Relaxed crystal structures

ZnSc2O4 (Fd-3m), relaxed in r2SCANh:
{"group": "Fd-3m", "origin": 2, "cell": {"a": 8.715}, "sites": [["Zn", "8a", 0.125, 0.125, 0.125], ["Sc", "16d", 0.5, 0.5, 0.5], ["O", "32e", 0.2589, 0.2589, 0.2589]]}

SrZn7Sc16O32 (P-43m), relaxed in r2SCANh:
{"group": "P-43m", "cell": {"a": 8.781}, "sites": [["Sr", "1a", 0, 0, 0], ["Zn", "3c", 0, 0.5, 0.5], ["Zn", "4e", 0.2508, 0.2508, 0.2508], ["Sc", "4e", 0.6239, 0.6239, 0.6239], ["Sc", "12i", 0.1288, 0.1288, 0.6194], ["O", "4e", 0.8489, 0.8489, 0.8489], ["O", "12i", 0.3697, 0.3697, 0.864], ["O", "4e", 0.3842, 0.3842, 0.3842], ["O", "12i", 0.8856, 0.8856, 0.3798]]}

RbZn7Sc15HfO32 (Cm), relaxed in r2SCANh:
{"group": "Cm", "cell": {"a": 12.469, "b": 12.457, "c": 8.823, "beta": 89.81}, "sites": [["Rb", "2a", -0.0023, 0, 0.0004], ["Zn", "2a", 0.5003, 0, 0.0003], ["Zn", "4b", 0.2488, 0.2514, 0.4974], ["Zn", "2a", 0.252, 0, 0.2475], ["Zn", "2a", 0.7501, 0, 0.2479], ["Zn", "4b", 0.0008, 0.2514, 0.7534], ["Sc", "2a", 0.6238, 0, 0.6235], ["Sc", "2a", 0.3789, 0, 0.6252], ["Sc", "4b", 0, 0.6235, 0.3752], ["Hf", "2a", 0.1288, 0, 0.6188], ["Sc", "2a", 0.8677, 0, 0.618], ["Sc", "4b", -0.0027, 0.1306, 0.3776], ["Sc", "4b", 0.3745, 0.2453, 0.1288], ["Sc", "4b", 0.6255, 0.2447, 0.1293], ["Sc", "4b", 0.2449, 0.3747, 0.8708], ["Sc", "4b", 0.756, 0.3736, 0.8742], ["O", "2a", 0.8407, 0, 0.8387], ["O", "2a", 0.1579, 0, 0.841], ["O", "4b", 0, 0.841, 0.1587], ["O", "2a", 0.3706, 0, 0.8632], ["O", "2a", 0.6284, 0, 0.8626], ["O", "4b", -0.0002, 0.3713, 0.1365], ["O", "4b", 0.6164, 0.2465, 0.3711], ["O", "4b", 0.382, 0.2462, 0.3714], ["O", "4b", 0.2461, 0.6175, 0.6276], ["O", "4b", 0.7512, 0.6161, 0.627], ["O", "2a", 0.384, 0, 0.3856], ["O", "2a", 0.6155, 0, 0.3843], ["O", "4b", -0.0005, 0.3841, 0.6161], ["O", "2a", 0.8857, 0, 0.3794], ["O", "2a", 0.1158, 0, 0.3825], ["O", "4b", 0.0028, 0.887, 0.6208], ["O", "4b", 0.6333, 0.2536, 0.8854], ["O", "4b", 0.3672, 0.2522, 0.8847], ["O", "4b", 0.7474, 0.6324, 0.1138], ["O", "4b", 0.253, 0.6329, 0.1136]]}

BaZn7Sc16O32 (P-43m), relaxed in r2SCANh:
{"group": "P-43m", "cell": {"a": 8.805}, "sites": [["Ba", "1a", 0, 0, 0], ["Zn", "3c", 0, 0.5, 0.5], ["Zn", "4e", 0.2506, 0.2506, 0.2506], ["Sc", "4e", 0.6236, 0.6236, 0.6236], ["Sc", "12i", 0.1302, 0.1302, 0.6173], ["O", "4e", 0.8432, 0.8432, 0.8432], ["O", "12i", 0.3709, 0.3709, 0.8634], ["O", "4e", 0.3842, 0.3842, 0.3842], ["O", "12i", 0.8862, 0.8862, 0.3787]]}

RaZn7Sc16O32 (P-43m), relaxed in r2SCANh:
{"group": "P-43m", "cell": {"a": 8.817}, "sites": [["Ra", "1a", 0, 0, 0], ["Zn", "3c", 0, 0.5, 0.5], ["Zn", "4e", 0.2506, 0.2506, 0.2506], ["Sc", "4e", 0.6234, 0.6234, 0.6234], ["Sc", "12i", 0.1309, 0.1309, 0.6161], ["O", "4e", 0.8403, 0.8403, 0.8403], ["O", "12i", 0.3716, 0.3716, 0.863], ["O", "4e", 0.3842, 0.3842, 0.3842], ["O", "12i", 0.8865, 0.8865, 0.3781]]}

TlZn7Sc15HfO32 (Cm), relaxed in r2SCANh:
{"group": "Cm", "cell": {"a": 12.466, "b": 12.449, "c": 8.817, "beta": 89.83}, "sites": [["Tl", "2a", -0.0023, 0, 0.0004], ["Zn", "2a", 0.5004, 0, 0.0003], ["Zn", "4b", 0.2488, 0.2515, 0.4973], ["Zn", "2a", 0.2511, 0, 0.2466], ["Zn", "2a", 0.751, 0, 0.247], ["Zn", "4b", 0.0008, 0.2503, 0.7543], ["Sc", "2a", 0.6239, 0, 0.6236], ["Sc", "2a", 0.379, 0, 0.6252], ["Sc", "4b", 0, 0.6236, 0.3751], ["Hf", "2a", 0.1285, 0, 0.6188], ["Sc", "2a", 0.8682, 0, 0.6184], ["Sc", "4b", -0.0028, 0.1301, 0.3774], ["Sc", "4b", 0.3743, 0.2457, 0.1283], ["Sc", "4b", 0.6256, 0.2452, 0.1286], ["Sc", "4b", 0.2452, 0.3746, 0.8713], ["Sc", "4b", 0.7558, 0.3735, 0.8745], ["O", "2a", 0.8427, 0, 0.841], ["O", "2a", 0.1565, 0, 0.8425], ["O", "4b", -0.0002, 0.8432, 0.1566], ["O", "2a", 0.3703, 0, 0.8634], ["O", "2a", 0.629, 0, 0.8629], ["O", "4b", -0.0002, 0.3706, 0.1361], ["O", "4b", 0.6162, 0.2471, 0.3704], ["O", "4b", 0.3822, 0.2467, 0.3708], ["O", "4b", 0.2466, 0.6174, 0.6282], ["O", "4b", 0.7509, 0.616, 0.6273], ["O", "2a", 0.3839, 0, 0.3854], ["O", "2a", 0.6156, 0, 0.3841], ["O", "4b", -0.0004, 0.3839, 0.6161], ["O", "2a", 0.8855, 0, 0.3803], ["O", "2a", 0.1159, 0, 0.383], ["O", "4b", 0.0028, 0.8869, 0.6199], ["O", "4b", 0.6338, 0.2531, 0.8852], ["O", "4b", 0.3669, 0.2518, 0.8846], ["O", "4b", 0.748, 0.6328, 0.1139], ["O", "4b", 0.2523, 0.6333, 0.1139]]}

RaYZn7Sc15O32 (R3m), relaxed in r2SCANh:
{"group": "R3m", "cell": {"a": 12.493, "c": 15.386}, "sites": [["Ra", "3a", 0, 0, 0.0018], ["Zn", "9b", 0.166, -0.166, 0.3334], ["Zn", "3a", 0, 0, 0.249], ["Zn", "9b", -0.1665, 0.1665, -0.0835], ["Y", "3a", 0, 0, 0.6242], ["Sc", "9b", 0.2508, -0.2508, 0.1223], ["Sc", "9b", 0.1715, -0.1715, -0.0407], ["Sc", "9b", 0.0848, -0.0848, -0.2112], ["Sc", "18c", 0.0032, -0.2561, 0.128], ["O", "3a", 0, 0, 0.8424], ["O", "9b", 0.1066, -0.1066, 0.0539], ["O", "9b", 0.1702, -0.1702, 0.2017], ["O", "9b", -0.0814, 0.0814, -0.2864], ["O", "18c", 0.325, -0.0913, 0.0445], ["O", "3a", 0, 0, 0.3824], ["O", "9b", -0.2533, 0.2533, -0.1341], ["O", "9b", -0.1645, 0.1645, 0.0512], ["O", "9b", -0.0884, 0.0884, 0.2013], ["O", "18c", 0.0133, 0.2531, -0.1247]]}

RaZn7Sc15GaO32 (Cm), relaxed in r2SCANh:
{"group": "Cm", "cell": {"a": 12.418, "b": 12.46, "c": 8.789, "beta": 90.36}, "sites": [["Ra", "2a", 0.0031, 0, -0.0026], ["Zn", "2a", 0.4985, 0, -0.0015], ["Zn", "4b", 0.2503, 0.2496, 0.5001], ["Zn", "2a", 0.251, 0, 0.2519], ["Zn", "2a", 0.7509, 0, 0.2514], ["Zn", "4b", 0.0003, 0.2499, 0.7482], ["Sc", "2a", 0.6227, 0, 0.6238], ["Sc", "2a", 0.3728, 0, 0.6195], ["Sc", "4b", 0.0005, 0.6234, 0.3761], ["Ga", "2a", 0.131, 0, 0.6144], ["Sc", "2a", 0.8705, 0, 0.6173], ["Sc", "4b", 0.0027, 0.1309, 0.3874], ["Sc", "4b", 0.3733, 0.2432, 0.131], ["Sc", "4b", 0.626, 0.2428, 0.1302], ["Sc", "4b", 0.2426, 0.3737, 0.8694], ["Sc", "4b", 0.7554, 0.3734, 0.8659], ["O", "2a", 0.8406, 0, 0.842], ["O", "2a", 0.157, 0, 0.8272], ["O", "4b", 0.0001, 0.8415, 0.1611], ["O", "2a", 0.3695, 0, 0.861], ["O", "2a", 0.6279, 0, 0.8631], ["O", "4b", -0.0006, 0.3712, 0.1357], ["O", "4b", 0.618, 0.245, 0.371], ["O", "4b", 0.3836, 0.2463, 0.3726], ["O", "4b", 0.2465, 0.6173, 0.6285], ["O", "4b", 0.7498, 0.6154, 0.6234], ["O", "2a", 0.3847, 0, 0.3817], ["O", "2a", 0.6164, 0, 0.3842], ["O", "4b", -0.0012, 0.3842, 0.6153], ["O", "2a", 0.8885, 0, 0.3794], ["O", "2a", 0.1176, 0, 0.391], ["O", "4b", 0.0043, 0.889, 0.6244], ["O", "4b", 0.6317, 0.2539, 0.8862], ["O", "4b", 0.3669, 0.2536, 0.8848], ["O", "4b", 0.7446, 0.6312, 0.1118], ["O", "4b", 0.2542, 0.6325, 0.1139]]}

RaZn7Sc16O32 (Cm), relaxed in r2SCANh:
{"group": "Cm", "cell": {"a": 12.5, "b": 12.505, "c": 8.742, "beta": 89.55}, "sites": [["Sc", "2a", -0.005, 0, 0.008], ["Zn", "2a", 0.4884, 0, -0.0146], ["Zn", "4b", 0.2391, 0.2568, 0.4877], ["Zn", "2a", 0.2341, 0, 0.2053], ["Zn", "2a", 0.7288, 0, 0.2305], ["Zn", "4b", -0.0194, 0.2512, 0.7305], ["Sc", "2a", 0.6157, 0, 0.6063], ["Sc", "2a", 0.3741, 0, 0.6255], ["Sc", "4b", -0.0179, 0.6242, 0.3624], ["Ra", "2a", 0.1308, 0, 0.5456], ["Sc", "2a", 0.8626, 0, 0.6131], ["Sc", "4b", -0.0296, 0.1288, 0.3493], ["Sc", "4b", 0.3579, 0.242, 0.104], ["Sc", "4b", 0.6092, 0.2457, 0.1108], ["Sc", "4b", 0.2353, 0.3748, 0.86], ["Sc", "4b", 0.7345, 0.3725, 0.8551], ["O", "2a", 0.8551, 0, 0.858], ["O", "2a", 0.1219, 0, 0.8687], ["O", "4b", -0.0221, 0.8537, 0.1069], ["O", "2a", 0.3511, 0, 0.8586], ["O", "2a", 0.6217, 0, 0.8522], ["O", "4b", -0.015, 0.369, 0.1205], ["O", "4b", 0.5969, 0.2536, 0.3524], ["O", "4b", 0.3652, 0.2467, 0.3431], ["O", "4b", 0.235, 0.6133, 0.6201], ["O", "4b", 0.7658, 0.6344, 0.6277], ["O", "2a", 0.3645, 0, 0.3731], ["O", "2a", 0.5977, 0, 0.3653], ["O", "4b", -0.0073, 0.3861, 0.6014], ["O", "2a", 0.8628, 0, 0.3643], ["O", "2a", 0.0749, 0, 0.2647], ["O", "4b", -0.0347, 0.8724, 0.5894], ["O", "4b", 0.6188, 0.2489, 0.8668], ["O", "4b", 0.3499, 0.2511, 0.8703], ["O", "4b", 0.732, 0.6369, 0.0963], ["O", "4b", 0.2339, 0.635, 0.1014]]}
